Relaxed structures: amorphous SiO2/HfO2 with an oxide layer of 50% Dy and 50% Te

Each slab has the added oxide between SiO2 below and HfO2 above. Learned potentials melted, quenched and relaxed it. DFT then relaxed only its middle, for up to 12 steps.

A slab (Dy4Hf24O110Si24Te4), relaxed in r2SCAN:
166
Lattice="10.5 0 0 0 10.5 0 0 0 30" pbc="T T F"
O 9.397 2.346 5.381
O 0.727 4.237 5.415
O 8.346 4.826 5.388
Si 9.644 3.925 5.783
O 1.41 1.772 5.851
O 10.32 10.194 5.872
O 6.551 6.678 5.995
O 3.377 3.662 6.059
Si 10.37 1.303 6.167
Si 1.814 3.294 6.261
O 2.364 9.515 6.376
Si 7.235 5.285 6.505
O 6.019 4.172 6.65
O 4.699 8.564 6.6
Si 0.819 9.331 6.827
O 4.219 6.012 6.92
Si 4.443 4.417 7.043
Si 5.361 7.169 6.987
O 0.429 7.787 7.155
O 9.6 4.135 7.37
Si 3.451 9.07 7.504
O 9.992 1.498 7.749
O 1.483 3.366 7.859
O 7.773 5.666 8.014
O 2.749 7.837 8.342
O 0.869 9.965 8.327
Si 0.24 4.218 8.489
Si 1.226 7.245 8.504
O 5.928 7.349 8.515
O 4.053 10.207 8.507
O 4.112 3.984 8.567
O 0.948 5.666 8.6
Si 10.428 0.563 9.002
Si 7.079 6.488 9.291
O 9.034 10.399 9.449
O 6.402 0.507 9.553
Si 4.798 0.38 9.748
O 4.243 1.857 9.933
O 10.015 3.768 9.85
Si 3.73 3.361 9.983
O 0.79 7.673 10.015
O 0.826 1.113 10.177
O 7.948 7.52 10.235
Si 7.827 0.513 10.324
O 6.466 5.384 10.301
O 2.176 3.305 10.462
O 8.3 1.98 10.824
O 4.331 10.105 11.091
Si 9.355 3.189 11.221
O 4.384 4.158 11.187
Si 1.431 2.124 11.261
O 7.646 9.943 11.514
Si 5.436 5.305 11.573
Si 0.798 8.105 11.558
Si 8.182 8.383 11.631
O 1.848 9.326 11.749
O 9.784 8.534 11.906
O 4.855 6.732 11.996
O 0.154 2.634 12.09
Si 3.111 10.229 12.149
O 2.474 1.317 12.243
O 8.64 4.225 12.158
O 1.239 6.995 12.686
O 6.035 4.773 13.008
O 7.432 7.914 12.955
O 3.71 10.129 13.609
Dy 7.679 3.718 13.924
Dy 5.873 6.858 13.864
Te 6.494 0.418 14.005
O 8.018 1.458 13.973
Si 1.356 6.984 14.299
O 5.428 1.889 14.48
Dy 3.2 1.508 14.659
O 7.728 5.845 14.78
O 2.587 6.01 14.8
O 1.824 8.486 14.831
O 10.416 6.598 14.959
O 0.931 1.44 15.351
O 9.49 4.133 15.447
Si 9.143 5.732 15.549
O 4.877 8.181 15.502
O 2.698 3.48 15.643
O 6.928 10.239 15.817
Te 10.312 0.029 15.917
Si 2.951 5.023 16.074
O 3.625 0.053 16.226
Te 3.205 8.739 16.251
Dy 0.572 3.273 16.709
O 4.41 5.37 16.716
Te 7.02 8.535 16.719
O 9.299 1.158 17.065
O 8.818 6.135 17.072
O 1.739 5.226 17.154
O 1.102 9.965 17.176
O 8.678 9.081 17.432
O 6.261 9.343 18.296
O 0.702 2.113 18.596
O 10.349 4.476 18.697
Hf 4.902 5.67 18.678
O 6.773 6.751 18.726
Hf 8.411 0.202 18.756
O 6.727 1.397 18.849
O 3.23 6.941 18.792
O 3.369 9.59 18.812
O 3.373 1.594 18.863
Hf 1.646 0.281 19.035
Hf 8.773 5.801 19.019
O 10.412 7.05 19.078
Hf 4.946 0.34 19.199
Hf 1.587 5.612 19.228
O 5.962 4.142 19.339
O 3.38 4.473 19.279
O 10.228 10.228 19.385
Hf 10.33 2.968 20.225
O 8.502 4.101 20.229
Hf 6.926 2.803 20.343
O 8.205 9.324 20.276
Hf 3.117 2.863 20.4
Hf 6.671 8.035 20.357
Hf 3.289 8.189 20.37
Hf 10.202 8.473 20.446
O 8.669 1.579 20.611
O 1.592 9.316 20.558
O 5.118 9.412 20.632
O 1.425 4.111 20.684
O 1.567 1.535 20.847
O 5.02 1.746 20.813
O 5.009 6.757 20.754
O 8.485 6.874 20.817
O 1.692 6.813 20.895
O 3.304 2.724 22.468
O 6.805 2.726 22.468
O 10.299 2.728 22.47
O 3.304 7.976 22.48
O 6.805 7.978 22.481
O 10.297 7.979 22.482
O 3.306 0.197 22.665
O 6.807 0.198 22.668
O 10.305 0.2 22.668
O 3.307 5.451 22.671
O 6.808 5.451 22.673
O 10.307 5.453 22.675
Hf 1.556 1.313 22.951
Hf 5.058 1.312 22.951
Hf 8.555 1.316 22.954
Hf 1.556 6.565 22.965
Hf 5.058 6.564 22.965
Hf 8.556 6.569 22.968
Hf 3.307 3.975 24.054
Hf 6.807 3.975 24.056
Hf 10.306 3.977 24.057
Hf 3.306 9.231 24.06
Hf 6.806 9.23 24.063
Hf 10.305 9.232 24.064
O 1.555 2.683 24.422
O 5.056 2.682 24.423
O 8.555 2.683 24.428
O 1.553 7.936 24.435
O 5.055 7.935 24.437
O 8.553 7.936 24.443
O 1.56 5.123 24.488
O 5.056 5.122 24.487
O 8.558 5.124 24.489
O 1.557 10.378 24.482
O 5.055 10.378 24.483
O 8.556 10.38 24.485

A slab (Dy4Hf24O110Si24Te4), relaxed in r2SCAN:
166
Lattice="10.5 0 0 0 10.5 0 0 0 30" pbc="T T F"
O 9.19 0.723 5.488
O 6.332 1.3 5.467
O 3.861 0.31 5.631
O 1.359 10.039 5.714
O 3.289 8.157 5.894
O 3.444 5.372 6.047
Si 7.74 1.018 6.242
Si 4.929 1.329 6.321
Si 2.856 9.693 6.277
Si 10.483 0.13 6.359
O 4.402 2.863 6.401
Si 3.821 6.833 6.673
O 5.456 6.79 6.691
O 1.947 3.514 7.046
Si 3.469 4.04 6.996
O 7.414 4.981 6.96
O 7.447 10.14 7.023
O 8.003 7.577 7.056
O 0.426 1.409 7.229
O 7.867 2.301 7.228
O 9.841 3.925 7.194
O 9.927 9.384 7.232
Si 6.879 6.454 7.385
Si 0.567 2.962 7.62
Si 8.284 3.799 7.656
Si 8.409 9.022 7.661
O 5.157 0.792 7.855
O 3.045 9.826 7.907
O 3.082 6.84 8.152
O 3.98 4.497 8.502
O 5.314 8.679 8.675
Si 4.472 10.071 8.68
O 6.716 6.516 9.004
O 0.556 2.949 9.239
O 8.104 3.951 9.248
Si 3.42 5.808 9.318
O 8.279 9.181 9.253
Si 5.769 7.561 9.773
O 2.03 5.497 10.044
O 4.24 10.376 10.237
O 4.485 6.639 10.258
O 2.788 2.044 10.37
O 9.802 5.228 10.461
Si 1.216 2.369 10.575
Si 8.336 4.519 10.756
Si 8.181 8.818 10.859
Si 0.786 5.153 11.002
O 6.62 8.279 10.959
O 0.526 0.987 11.054
Si 3.626 0.961 11.246
O 7.253 5.438 11.475
O 9.232 7.732 11.473
O 1.162 3.665 11.611
O 8.558 3.268 11.797
O 1.031 8.806 11.751
O 8.402 10.138 11.786
O 4.826 1.703 11.986
Si 1.071 10.376 12.144
O 4.841 4.374 12.168
O 2.637 0.276 12.342
O 0.874 6.179 12.258
Si 0.073 7.645 12.447
Te 5.612 6.141 12.738
Si 5 2.972 12.965
Si 8.924 0.024 13.294
Si 8.055 2.983 13.311
O 0.067 0.016 13.402
O 6.457 2.852 13.57
O 8.58 1.528 13.704
O 3.899 6.141 13.693
Dy 2.156 4.502 13.823
O 10.383 7.768 14.002
O 3.853 2.951 14.133
O 6.597 6.204 14.334
O 8.177 9.557 14.349
O 0.802 3.141 14.38
O 8.43 4.112 14.376
O 1.955 6.138 15.304
Te 3.417 7.385 15.369
O 2.693 0.798 15.879
Dy 0.657 1.948 16.048
Si 8.391 4.403 15.968
Te 3.972 2.077 16.1
O 8.727 5.993 16.131
Dy 0.125 7.201 16.093
Te 7.946 10.165 16.22
O 4.647 6.319 16.318
O 9.538 0.602 16.353
Hf 6.649 6.685 16.363
O 2.705 3.373 16.607
O 9.49 3.45 16.604
O 6.185 8.601 16.615
O 2.272 8.188 16.774
O 9.006 8.64 16.774
O 6.945 4.409 16.866
O 4.318 2.167 18.348
O 0.887 2.181 18.446
O 7.248 7.087 18.358
O 0.401 7.415 18.426
O 4.187 9.999 18.447
O 0.888 4.817 18.465
O 7.691 9.943 18.537
O 0.756 9.959 18.546
O 7.608 2.326 18.607
O 4.246 4.694 18.589
Hf 5.933 3.5 18.749
O 4.215 7.509 18.691
Hf 2.514 8.82 18.741
Dy 9.588 3.486 18.755
Hf 2.483 3.658 18.808
Hf 5.855 8.817 18.77
Hf 9.551 8.938 18.833
Hf 4.209 0.903 20.044
O 9.325 5.193 20.044
Hf 0.709 6.177 20.002
Hf 0.77 0.922 20.062
Hf 7.708 0.951 20.085
O 6.2 5.005 20.059
Hf 4.253 6.118 20.071
Hf 7.703 6.341 20.153
O 2.482 5.095 20.34
O 2.497 10.32 20.299
O 5.943 10.324 20.257
O 9.469 10.372 20.273
O 2.305 7.614 20.424
O 2.518 2.376 20.461
O 5.839 2.38 20.491
O 9.332 7.712 20.487
O 9.494 2.294 20.562
O 5.975 7.618 20.552
O 0.687 1.224 22.18
O 4.184 1.225 22.182
O 7.686 1.225 22.181
O 0.688 6.475 22.185
O 4.185 6.474 22.186
O 7.683 6.476 22.185
O 0.684 3.746 22.373
O 4.185 3.747 22.378
O 7.686 3.747 22.376
O 0.685 8.996 22.376
O 4.188 8.999 22.375
O 7.684 8.996 22.379
Hf 2.434 2.629 22.666
Hf 5.935 2.63 22.666
Hf 9.435 2.629 22.666
Hf 2.436 7.879 22.669
Hf 5.934 7.878 22.672
Hf 9.435 7.879 22.67
Hf 0.686 5.212 23.764
Hf 4.184 5.213 23.767
Hf 7.685 5.213 23.765
Hf 0.686 10.464 23.762
Hf 4.187 10.464 23.763
Hf 7.686 10.462 23.764
O 5.936 1.247 24.133
O 9.435 1.249 24.134
O 2.434 1.253 24.138
O 2.435 6.503 24.141
O 5.932 6.498 24.141
O 9.435 6.5 24.139
O 2.432 4.061 24.192
O 5.936 4.058 24.195
O 9.436 4.059 24.193
O 2.437 9.313 24.192
O 5.934 9.307 24.2
O 9.436 9.309 24.196

A slab (Dy4Hf24O110Si24Te4), relaxed in r2SCAN:
166
Lattice="10.5 0 0 0 10.5 0 0 0 30" pbc="T T F"
O 3.067 4.83 5.444
O 4.667 7.1 5.512
O 5.625 4.54 5.564
O 2.52 8.545 5.639
O 5.421 1.825 5.825
O 1.335 2.779 5.854
O 0.708 10.421 5.896
Si 4.436 5.567 5.958
O 0.04 7.7 5.974
O 4.965 9.688 5.957
O 9.241 5.176 6.084
Si 4.02 8.399 6.248
O 3.071 0.876 6.345
O 7.597 3.036 6.323
Si 5.995 3.208 6.429
Si 1.106 8.886 6.356
Si 1.522 1.25 6.459
Si 2.011 4.146 6.486
Si 4.64 0.647 6.59
Si 10.241 6.297 6.752
O 1.077 5.396 6.94
Si 8.636 4.002 7.054
O 4.352 5.691 7.579
O 9.753 3.099 7.795
O 2.792 3.655 7.839
O 3.855 8.33 7.878
O 1.115 1.322 8.004
O 5.402 3.393 7.953
O 1.316 8.785 7.983
O 5.012 0.699 8.175
O 7.817 4.798 8.21
O 9.558 6.74 8.171
Si 4.153 4.334 8.438
Si 10.461 2.067 8.812
Si 2.661 8.774 8.9
Si 8.626 5.834 9.14
O 9.46 1.072 9.573
Si 4.895 10.439 9.624
O 3.314 9.973 9.744
O 7.518 6.894 9.757
O 2.229 7.56 9.875
O 0.744 2.885 10.004
O 4.09 4.483 10.023
O 5.907 9.157 9.978
O 9.501 5.171 10.284
O 4.963 6.848 10.625
Si 6.36 7.673 10.575
O 4.998 1.021 10.819
Si 9.096 0.91 11.162
O 7.547 1.406 11.188
Si 4.29 5.5 11.277
Si 1.958 7.298 11.428
Si 0.717 2.921 11.617
O 9.433 9.989 11.734
Si 9.983 5.587 11.771
O 2.84 6.018 11.841
O 0.362 6.989 11.783
O 9.925 2.023 12.087
O 0.482 4.414 12.184
O 6.78 7.691 12.159
O 2.048 2.317 12.294
O 2.234 8.63 12.273
Te 6.086 1.451 12.373
O 5.048 4.868 12.512
O 8.665 5.8 12.643
O 6.158 10.225 12.982
Dy 4.236 9.125 13.149
Si 7.763 7.007 13.304
Dy 0.08 9.015 13.259
O 3.559 0.554 13.612
Si 2.326 1.553 13.718
O 8.751 8.081 13.919
O 0.94 0.678 14.042
O 7.867 1.975 14.046
O 6.81 6.297 14.434
Dy 4.705 5.138 14.627
O 3.968 7.734 14.733
Hf 9.79 1.78 14.806
O 2.773 2.765 14.798
O 0.139 3.495 14.78
O 1.324 8.239 14.903
O 2.617 5.669 15.187
O 6.058 3.451 15.399
Si 2.546 7.274 15.436
Si 7.089 2.236 15.503
O 9.322 10.237 15.63
O 6.447 0.736 15.816
Te 1.6 3.499 16.18
Te 7.557 9.709 16.189
O 8.483 2.283 16.409
Te 7.425 5.556 16.352
O 0.941 1.669 16.453
O 5.582 6.029 16.607
O 8.308 7.152 16.827
Dy 0.985 9.606 16.792
O 2.354 7.681 17.01
O 2.816 2.97 17.898
O 7.731 10.29 17.984
O 2.57 10.429 18.152
O 10.494 8.274 18.307
O 10.382 0.372 18.428
O 10.379 3.003 18.401
O 7.216 5.386 18.413
O 6.93 2.59 18.502
O 3.371 5.556 18.46
O 0.015 5.773 18.546
Hf 8.698 1.824 18.64
Hf 5.178 6.583 18.631
Hf 1.507 1.691 18.725
Hf 1.774 6.917 18.853
Hf 8.781 6.964 18.894
O 6.687 7.941 18.957
O 3.917 8.004 19.151
Hf 3.356 4.111 19.919
Hf 3.319 9.704 19.915
Hf 6.786 3.936 19.972
Hf 10.41 4.312 20.002
Hf 7.041 9.631 19.966
Hf 10.447 9.562 19.993
O 4.983 3.083 20.176
O 8.695 3.125 20.247
O 1.648 8.406 20.217
O 1.644 3.064 20.254
O 8.777 8.43 20.268
O 5.206 10.439 20.298
O 8.606 0.465 20.353
O 5.292 5.616 20.351
O 1.635 0.453 20.461
O 1.708 5.615 20.465
O 8.761 5.686 20.461
O 3.428 4.467 22.095
O 6.928 4.468 22.093
O 10.431 4.469 22.093
O 3.428 9.717 22.093
O 6.929 9.718 22.09
O 10.429 9.719 22.092
O 3.43 1.745 22.287
O 6.929 1.745 22.286
O 10.431 1.746 22.286
O 3.429 6.994 22.29
O 6.93 6.995 22.286
O 10.43 6.995 22.287
Hf 1.679 0.632 22.577
Hf 5.179 0.632 22.576
Hf 8.68 0.633 22.575
Hf 1.679 5.881 22.579
Hf 5.179 5.881 22.578
Hf 8.68 5.882 22.577
Hf 3.43 3.217 23.677
Hf 6.93 3.217 23.677
Hf 10.43 3.217 23.676
Hf 3.431 8.467 23.677
Hf 6.93 8.468 23.674
Hf 10.43 8.469 23.677
O 8.679 4.511 24.05
O 5.18 9.763 24.049
O 8.678 9.762 24.047
O 1.681 2.07 24.101
O 5.18 2.072 24.101
O 8.679 2.07 24.1
O 1.677 4.512 24.053
O 5.179 4.513 24.052
O 1.68 7.321 24.102
O 5.181 7.323 24.1
O 8.68 7.321 24.102
O 1.677 9.762 24.05

A slab (Dy4Hf24O110Si24Te4), relaxed in r2SCAN:
166
Lattice="10.5 0 0 0 10.5 0 0 0 30" pbc="T T F"
O 4.816 9.271 5.441
O 5.303 1.534 5.567
O 2.946 6.941 5.664
O 7.318 10.379 5.652
O 1.127 8.597 5.755
O 5.71 4.229 5.868
Si 5.718 0.02 6.015
O 1.994 0.681 6.085
O 5.503 6.865 6.149
O 0.053 6.23 6.231
Si 4.252 7.87 6.157
Si 5.011 2.874 6.449
O 3.381 3.003 6.415
O 7.854 5.862 6.367
Si 1.434 7.113 6.35
O 9.991 10.393 6.358
O 0.699 2.908 6.525
O 8.59 2.023 6.642
Si 1.025 9.971 6.584
Si 8.499 0.38 6.664
Si 6.28 5.552 6.656
Si 2.096 2.129 6.841
Si 9.253 5.872 7.199
Si 9.8 2.844 7.372
O 5.594 0.103 7.638
O 3.852 8.416 7.624
O 9.397 4.352 7.738
O 5.571 2.79 7.994
O 1.685 7.072 7.97
O 1.512 9.627 8.114
O 8.112 10.235 8.107
O 6.005 5.307 8.257
O 2.183 1.842 8.445
O 9.069 6.907 8.463
Si 2.499 8.381 8.505
O 10.091 1.973 8.708
Si 6.66 10.375 8.82
Si 5.738 3.947 9.133
Si 0.998 2.193 9.522
O 6.588 8.948 9.713
O 4.241 4.204 9.769
O 0.927 3.74 10.004
Si 9.633 7.145 9.955
O 2.796 8.304 10.068
O 6.28 0.693 10.217
O 0.532 6.32 10.247
O 6.709 3.535 10.344
O 9.74 8.626 10.537
O 1.158 1.298 10.822
O 8.5 6.34 10.838
Si 0.919 4.971 11.037
O 4.495 6.513 11.05
Si 6.194 9.759 11.102
Si 3.997 4.966 11.166
Si 3.768 7.945 11.299
O 2.442 4.973 11.649
O 4.746 9.189 11.562
Si 6.475 3.462 11.966
O 5.008 4.191 12.214
O 10.23 4.874 12.211
Si 8.754 5.6 12.203
Si 1.093 0.925 12.383
O 7.097 9.725 12.437
O 1.949 10.004 12.41
Dy 9.245 9.155 12.511
O 7.571 4.543 12.584
O 2.936 7.606 12.676
O 10.112 0.58 12.848
O 6.722 2.177 12.814
O 1.959 1.971 13.297
O 8.511 6.812 13.324
O 0.354 8.173 13.763
O 4.34 0.76 13.925
Te 2.063 8.819 13.869
O 5.97 6.809 14.287
Dy 6.418 0.774 14.394
Si 3.054 1.555 14.479
Te 4.458 5.634 14.598
Si 7.565 6.863 14.689
Te 8.317 3.674 15.051
O 3.567 2.963 15.208
O 6.618 2.948 15.371
O 7.861 8.281 15.401
O 7.989 5.51 15.544
O 3.241 6.762 15.468
O 2.248 0.684 15.576
O 8.469 0.377 16.081
O 5.261 5.061 16.174
O 5.485 1.031 16.488
Te 3.773 8.518 16.575
Hf 4.867 2.958 16.654
O 9.02 3.308 16.688
O 1.97 8.671 16.809
Hf 8.658 8.897 17.178
O 9.607 7.21 17.511
Hf 9.015 1.459 17.645
Dy 1.899 0.495 17.724
O 0.423 2.165 18.037
O 10.194 10.194 17.964
O 3.772 4.454 18.073
O 6.952 7.047 18.134
O 3.918 7.275 18.058
O 7.006 9.61 18.108
O 3.882 9.79 18.07
O 3.857 1.917 18.163
O 6.94 4.498 18.236
O 7.18 1.825 18.435
O 0.063 4.863 18.434
Dy 1.916 5.857 18.418
Hf 5.558 0.471 18.561
Hf 5.377 5.71 18.595
Hf 8.73 5.682 18.552
O 8.83 8.978 19.701
O 1.836 9.635 19.701
Hf 3.553 3.106 19.828
Hf 0.28 3.203 19.761
Hf 6.982 8.242 19.802
Hf 6.956 3.208 19.869
O 8.83 3.869 19.895
Hf 3.501 8.514 19.884
O 1.977 4.313 19.98
O 9.395 1.272 20.13
O 5.266 4.315 20.126
O 5.358 9.518 20.077
Hf 10.39 9.966 20.103
O 2.198 6.994 20.202
O 5.387 1.722 20.264
O 1.916 1.77 20.275
O 8.515 6.586 20.262
O 5.325 6.936 20.253
O 0.154 2.884 21.921
O 3.653 2.888 21.915
O 7.149 2.885 21.916
O 0.15 8.134 21.925
O 3.655 8.138 21.922
O 7.151 8.135 21.925
O 0.15 0.359 22.112
O 3.649 0.363 22.12
O 7.152 0.357 22.115
O 0.154 5.607 22.116
O 3.648 5.612 22.117
O 7.149 5.611 22.116
Hf 1.899 1.475 22.401
Hf 5.402 1.472 22.403
Hf 8.9 1.473 22.402
Hf 1.901 6.723 22.409
Hf 5.4 6.725 22.41
Hf 8.903 6.724 22.407
Hf 0.151 4.138 23.503
Hf 3.65 4.135 23.502
Hf 7.149 4.137 23.5
Hf 0.151 9.39 23.504
Hf 3.65 9.388 23.506
Hf 7.152 9.386 23.507
O 1.896 0.035 23.929
O 5.402 0.032 23.928
O 8.902 0.036 23.928
O 1.908 2.842 23.875
O 5.402 2.842 23.874
O 8.894 2.845 23.872
O 1.899 5.282 23.935
O 5.396 5.282 23.93
O 8.902 5.284 23.927
O 1.907 8.095 23.879
O 5.401 8.092 23.884
O 8.903 8.094 23.88

A slab (Dy4Hf24O110Si24Te4), relaxed in r2SCAN:
166
Lattice="10.5 0 0 0 10.5 0 0 0 30" pbc="T T F"
O 3.835 1.949 5.471
O 5.42 7.312 5.47
O 7.179 9.641 5.632
O 4.566 9.791 5.553
O 4.214 4.76 5.718
O 2.009 0.063 5.905
O 2.869 7.014 6.009
O 0.617 8.298 5.962
Si 5.799 8.831 6.036
O 9.753 10.49 5.963
Si 3.579 0.453 6.114
O 0.619 5.64 6.097
Si 4.319 6.324 6.213
O 7.817 1.751 6.321
Si 3.627 3.347 6.317
Si 8.202 0.136 6.444
O 2.006 3.444 6.495
Si 0.658 9.84 6.459
O 9.778 3.491 6.605
Si 1.352 7.005 6.558
Si 0.667 4.243 6.928
Si 8.435 2.931 7.305
O 5.976 8.555 7.629
O 3.978 0.544 7.692
O 4.425 3.103 7.713
O 7.401 4.099 7.828
O 4.625 6.351 7.816
O 8.092 10.269 8.038
O 0.725 9.852 8.068
O 1.272 7.04 8.191
O 0.771 4.534 8.526
Si 4.677 1.736 8.551
Si 5.634 7.336 8.642
O 8.822 2.155 8.672
O 6.238 1.427 8.875
Si 7.788 0.97 9.086
O 6.863 6.361 9.092
Si 7.145 4.757 9.302
Si 1.29 5.884 9.337
Si 0.793 10.033 9.654
O 3.829 1.902 9.902
O 5.099 8.195 9.908
O 8.546 4.593 10.121
O 2.361 10.146 10.05
O 6.032 3.979 10.21
O 2.702 5.959 10.174
O 0.165 0.914 10.263
O 0.153 6.157 10.411
O 0.033 8.875 10.522
O 7.802 0.328 10.563
Si 3.144 0.832 10.869
Si 9.259 5.713 11.038
Si 4.77 8.91 11.318
O 8.288 6.922 11.351
O 4.322 10.443 11.533
O 4.939 5.721 11.709
Si 3.369 6.288 11.652
Si 0.545 1.224 11.835
Si 5.513 4.131 11.798
O 2.127 1.607 11.862
O 3.668 7.901 11.938
Si 7.449 10.282 12.043
Si 10.189 8.988 12.117
O 6.248 9.074 12.102
O 10.012 2.299 12.393
O 4.544 3.172 12.549
O 9.669 5.096 12.545
O 8.661 9.344 12.542
O 6.94 4.374 12.667
O 0.499 10.3 12.659
O 2.5 5.699 12.829
Dy 6.827 6.76 12.899
O 0.114 7.667 12.937
O 7.322 1.105 12.971
Hf 8.312 2.857 13.2
Si 9.867 6.373 13.596
O 8.461 6.722 14.259
O 5.166 7.13 14.307
Dy 2.386 4.851 14.733
O 0.342 5.817 14.772
O 1.83 2.502 14.939
O 8.817 2.827 15.021
Te 3.547 1.977 15.47
Te 4.333 7.897 15.73
O 3.076 6.567 16.044
O 3.785 3.627 16.356
Te 9.731 9.456 16.388
Dy 10.369 2.617 16.505
O 0.474 8.088 16.536
O 0.347 0.42 16.552
O 1.104 4.432 16.648
Hf 10.35 6.065 16.742
O 8.565 7.168 16.923
O 5.749 7.426 16.934
O 3.215 0.99 17.027
O 9.08 4.651 17.465
Te 7.235 7.513 18.186
O 9.05 9.688 18.224
Dy 2.502 4.285 18.347
O 9.074 2.191 18.508
O 1.31 2.283 18.583
O 0.962 6.139 18.569
O 3.643 9.199 18.624
O 6.328 9.745 18.612
O 6.5 2.324 18.678
O 6.648 5.674 18.684
O 3.726 6.091 18.693
Hf 2.362 0.432 18.771
Hf 7.809 3.941 18.827
O 1.155 9.286 18.842
Hf 7.702 0.634 19.074
Hf 2.511 7.626 19.164
O 3.933 0.819 19.997
O 4.028 3.934 19.954
O 9.21 7.48 19.985
Hf 5.071 9.361 20.149
Hf 10.49 2.337 20.152
O 9.167 4.171 20.247
Hf 5.091 5.866 20.188
Hf 10.204 9.245 20.192
Hf 5.187 2.406 20.265
Hf 10.358 5.846 20.288
O 9.153 0.512 20.465
O 1.212 0.665 20.621
O 1.176 4.123 20.59
O 3.846 7.637 20.638
O 6.3 7.628 20.574
O 6.448 0.615 20.723
O 6.484 4.1 20.675
O 1.156 7.555 20.739
O 0.034 2.353 22.321
O 5.279 2.369 22.32
O 0.037 5.856 22.322
O 5.282 5.859 22.32
O 0.031 9.362 22.316
O 5.281 9.356 22.313
O 2.558 2.363 22.519
O 7.808 2.362 22.515
O 2.561 5.86 22.516
O 7.813 5.857 22.509
O 2.558 9.361 22.508
O 7.805 9.358 22.519
Hf 1.443 0.61 22.802
Hf 6.695 0.611 22.801
Hf 1.445 4.111 22.807
Hf 6.692 4.111 22.805
Hf 1.445 7.611 22.799
Hf 6.694 7.606 22.801
Hf 4.029 2.362 23.906
Hf 9.279 2.358 23.903
Hf 4.03 5.861 23.905
Hf 9.278 5.856 23.903
Hf 4.029 9.36 23.896
Hf 9.281 9.357 23.901
O 0.072 0.606 24.275
O 2.882 0.609 24.327
O 5.321 0.612 24.268
O 8.132 0.611 24.329
O 0.072 4.106 24.277
O 2.881 4.114 24.337
O 5.323 4.113 24.28
O 8.131 4.111 24.331
O 0.072 7.613 24.269
O 2.882 7.614 24.326
O 5.322 7.611 24.272
O 8.132 7.603 24.329
